Relaxed crystal structures

Ru2FeSi (Fm-3m), relaxed in PBEsol:
{"group": "Fm-3m", "cell": {"a": 5.837}, "sites": [["Ru", "8c", 0.25, 0.25, 0.25], ["Fe", "4a", 0, 0, 0], ["Si", "4b", 0.5, 0.5, 0.5]]}
